Relaxed crystal structures

LaPaO4 (I41/amd), relaxed in r2SCAN+rVV10:
{"group": "I4_1/amd", "origin": 2, "cell": {"a": 5.546, "c": 10.861}, "sites": [["La", "4a", 0, 0.75, 0.125], ["Pa", "4b", 0, 0.25, 0.375], ["O", "16f", 0.2739, 0, 0]]}

KLaF4 (I41/amd), relaxed in PBE:
{"group": "I4_1/amd", "origin": 2, "cell": {"a": 6.044, "c": 11.548}, "sites": [["K", "4a", 0, 0.75, 0.125], ["La", "4b", 0, 0.25, 0.375], ["F", "16f", 0.2847, 0, 0]]}

TlLaF4 (I41/amd), relaxed in r2SCAN+rVV10:
{"group": "I4_1/amd", "origin": 2, "cell": {"a": 6.163, "c": 11.339}, "sites": [["Tl", "4a", 0, 0.75, 0.125], ["La", "4b", 0, 0.25, 0.375], ["F", "16f", 0.2941, 0, 0]]}

KLaF4 (I41/amd), relaxed in r2SCAN+rVV10:
{"group": "I4_1/amd", "origin": 2, "cell": {"a": 5.926, "c": 11.438}, "sites": [["K", "4a", 0, 0.75, 0.125], ["La", "4b", 0, 0.25, 0.375], ["F", "16f", 0.2801, 0, 0]]}

BiPaO4 (I41/amd), relaxed in r2SCAN+rVV10:
{"group": "I4_1/amd", "origin": 2, "cell": {"a": 5.48, "c": 10.826}, "sites": [["Bi", "4a", 0, 0.75, 0.125], ["Pa", "4b", 0, 0.25, 0.375], ["O", "16f", 0.2692, 0, 0]]}

BaHgF4 (I41/amd), relaxed in r2SCAN+rVV10:
{"group": "I4_1/amd", "origin": 2, "cell": {"a": 5.887, "c": 11.493}, "sites": [["Ba", "4a", 0, 0.75, 0.125], ["Hg", "4b", 0, 0.25, 0.375], ["F", "16f", 0.2762, 0, 0]]}

SrHgF4 (I41/amd), relaxed in r2SCAN+rVV10:
{"group": "I4_1/amd", "origin": 2, "cell": {"a": 5.646, "c": 11.282}, "sites": [["Sr", "4a", 0, 0.75, 0.125], ["Hg", "4b", 0, 0.25, 0.375], ["F", "16f", 0.2585, 0, 0]]}

NaTlF4 (I41/amd), relaxed in r2SCAN+rVV10:
{"group": "I4_1/amd", "origin": 2, "cell": {"a": 5.36, "c": 10.585}, "sites": [["Na", "4a", 0, 0.75, 0.125], ["Tl", "4b", 0, 0.25, 0.375], ["F", "16f", 0.2624, 0, 0]]}

RbTlF4 (I41/amd), relaxed in PBE:
{"group": "I4_1/amd", "origin": 2, "cell": {"a": 6.122, "c": 10.785}, "sites": [["Rb", "4a", 0, 0.75, 0.125], ["Tl", "4b", 0, 0.25, 0.375], ["F", "16f", 0.3, 0, 0]]}

YbHgF4 (I41/amd), relaxed in PBE:
{"group": "I4_1/amd", "origin": 2, "cell": {"a": 5.735, "c": 11.137}, "sites": [["Yb", "4a", 0, 0.75, 0.125], ["Hg", "4b", 0, 0.25, 0.375], ["F", "16f", 0.2226, 0, 0]]}

AgLuF4 (I41/amd), relaxed in r2SCAN+rVV10:
{"group": "I4_1/amd", "origin": 2, "cell": {"a": 5.55, "c": 10.491}, "sites": [["Ag", "4a", 0, 0.75, 0.125], ["Lu", "4b", 0, 0.25, 0.375], ["F", "16f", 0.2843, 0, 0]]}

CaHgF4 (I41/amd), relaxed in r2SCAN+rVV10:
{"group": "I4_1/amd", "origin": 2, "cell": {"a": 5.479, "c": 10.934}, "sites": [["Ca", "4a", 0, 0.75, 0.125], ["Hg", "4b", 0, 0.25, 0.375], ["F", "16f", 0.2432, 0, 0]]}
